Relaxed point defects in W3Mo (Fm-3m)

Each is one defect in a periodic cell, named by the atoms that it adds and removes. Nearby atoms may have rearranged, and its site needn't be the most stable one. Unless it was free, the lattice is the bulk crystal's, which may come from another functional.

Nb in place of one W atom (Mo16NbW47), relaxed in r2SCAN:
64
Lattice="-6.3288 6.3288 -6.3288 6.3288 6.3288 -6.3288 6.3288 -6.3288 -6.3288" pbc="T T T"
W 4.749 4.747 -17.403
W 6.333 3.164 -15.82
W 3.166 6.331 -15.82
Mo 6.326 6.325 -15.814
W 4.752 1.585 -14.24
W 7.915 1.584 -14.238
W 4.751 4.75 -14.239
W 1.587 4.75 -14.24
W 1.586 7.913 -14.238
W 6.335 0.002 -12.656
Mo 9.494 0.002 -12.657
W 3.179 3.177 -12.667
Mo 6.336 3.167 -12.656
W 0.004 6.333 -12.656
Mo 3.169 6.335 -12.656
Mo 0.004 9.492 -12.657
W 4.752 -1.582 -11.073
W 7.915 -1.58 -11.074
Nb 1.586 1.584 -11.074
W 4.757 1.584 -11.074
W 7.915 1.584 -11.074
W -1.58 4.75 -11.073
W 1.586 4.755 -11.074
W 4.752 4.75 -11.075
W -1.578 7.913 -11.074
W 1.586 7.913 -11.074
W 6.333 -3.162 -9.494
W 3.179 -0.009 -9.481
Mo 6.336 0.002 -9.492
Mo -3.164 3.167 -9.492
W -0.007 3.177 -9.481
Mo 3.174 3.173 -9.486
W 6.335 3.167 -9.492
W -3.16 6.331 -9.494
Mo 0.004 6.335 -9.492
W 3.168 6.333 -9.492
Mo -3.16 9.496 -9.495
W 4.749 -4.745 -7.911
W 1.587 -1.582 -7.908
W 4.751 -1.581 -7.909
W -1.58 1.585 -7.908
W 1.586 1.584 -7.903
W 4.752 1.584 -7.908
W -4.743 4.747 -7.911
W -1.579 4.75 -7.909
W 4.75 4.748 -7.91
W 1.586 4.75 -7.908
W 3.166 -3.162 -6.328
Mo 6.326 -3.156 -6.334
W 0.004 0.002 -6.325
Mo 3.169 0.002 -6.324
W -3.16 3.165 -6.328
Mo 0.004 3.167 -6.324
W 3.168 3.167 -6.325
Mo -3.154 6.325 -6.334
W 6.322 6.32 -6.338
W 4.744 -4.744 -4.745
W 1.586 -1.58 -4.745
W -1.578 1.584 -4.745
W 1.586 1.584 -4.745
W -4.743 4.742 -4.745
Mo 0.004 0.002 -3.167
Mo -3.16 3.163 -3.163
W 1.586 1.584 -1.587

Nb in place of one Mo atom (Mo15NbW48), relaxed in r2SCAN:
64
Lattice="-6.3288 6.3288 -6.3288 6.3288 6.3288 -6.3288 6.3288 -6.3288 -6.3288" pbc="T T T"
W 4.751 4.749 -17.401
Mo 3.168 3.167 -15.821
W 6.333 3.167 -15.821
W 3.168 6.331 -15.821
W 7.915 1.587 -14.238
W 1.586 4.749 -14.241
W 4.751 4.749 -14.241
W 1.588 7.913 -14.238
W 0.004 0.002 -12.656
W 6.333 0.002 -12.656
Mo 9.497 0.005 -12.654
W 3.168 3.167 -12.662
Mo 6.335 3.167 -12.659
W 0.004 6.331 -12.656
Mo 3.168 6.334 -12.659
Mo 0.007 9.495 -12.654
W 7.915 -1.58 -11.072
W -1.581 1.584 -11.074
W 1.577 1.575 -11.083
W 4.76 1.575 -11.083
W 7.917 1.584 -11.074
W -1.581 4.749 -11.074
W 1.577 4.758 -11.083
W 4.76 4.758 -11.083
W -1.578 7.913 -11.072
W 1.586 7.915 -11.074
Mo 3.168 -3.162 -9.492
W 6.333 -3.162 -9.492
Mo 0.001 0 -9.492
W 3.168 -0.004 -9.492
Mo 6.335 -0.001 -9.492
Mo -3.161 3.167 -9.492
W -0.002 3.167 -9.492
Nb 3.168 3.167 -9.492
W 6.339 3.167 -9.492
W -3.161 6.331 -9.492
Mo 0.001 6.334 -9.492
W 3.168 6.337 -9.492
W 4.751 -4.742 -7.909
W 1.586 -1.582 -7.909
W 4.751 -1.582 -7.909
W -1.581 1.584 -7.909
W 1.577 1.575 -7.9
W 4.76 1.575 -7.9
W -4.74 4.749 -7.909
W -1.581 4.749 -7.909
W 1.577 4.758 -7.9
W 4.76 4.758 -7.9
W -4.743 7.913 -7.912
W -1.578 7.913 -7.912
W 3.168 -3.162 -6.327
Mo 6.33 -3.162 -6.33
W 0.004 0.002 -6.327
Mo 3.168 0 -6.325
W -3.161 3.167 -6.327
Mo 0.001 3.167 -6.325
W 3.168 3.167 -6.321
Mo -3.16 6.328 -6.33
W 1.588 -1.58 -4.746
W -1.578 1.587 -4.745
W 1.586 1.584 -4.743
W -4.743 4.747 -4.745
W -1.578 4.747 -4.745
Mo 0.007 0.005 -3.163
